Relaxed structures: FeSn2 with Ag on 4 of 8 Fe sites and Sb on 8 of 16 Sn sites

The cell and atoms relaxed within their starting symmetry. The learned potential PET-MAD chose the sites of any additives.

The crystal (Ag4Fe4Sb8Sn8), relaxed in r2SCAN:
24
Lattice="8.9057 0.0078 0.0873 -3.5439 8.1484 -0.078 -3.4815 -3.5462 7.3748" pbc="T T T"
Sn 0.148 6.791 0.079
Sb 1.99 1.834 0.729
Ag 8.013 0.637 0.941
Fe 1.81 4.57 0.925
Sn -0.871 3.638 1.12
Sn 4.476 4.032 1.764
Sb -2.487 6.426 1.99
Sb 2.618 6.775 2.443
Ag -2.615 1.792 2.72
Fe 0.016 5.782 2.754
Sn 3.518 0.497 3.071
Sb 1.602 3.703 3.516
Sb 0.201 0.927 3.877
Sn -1.576 4.139 4.369
Fe 1.851 -1.222 4.633
Ag -4.346 2.918 4.561
Sn -0.837 -2.21 4.817
Sn 4.481 -1.828 5.475
Sb -2.515 0.593 5.744
Sb 2.652 0.947 6.256
Ag 2.738 4.073 6.418
Fe 0.052 -0.083 6.531
Sn -0.036 2.777 6.709
Sb 1.679 -2.188 7.17
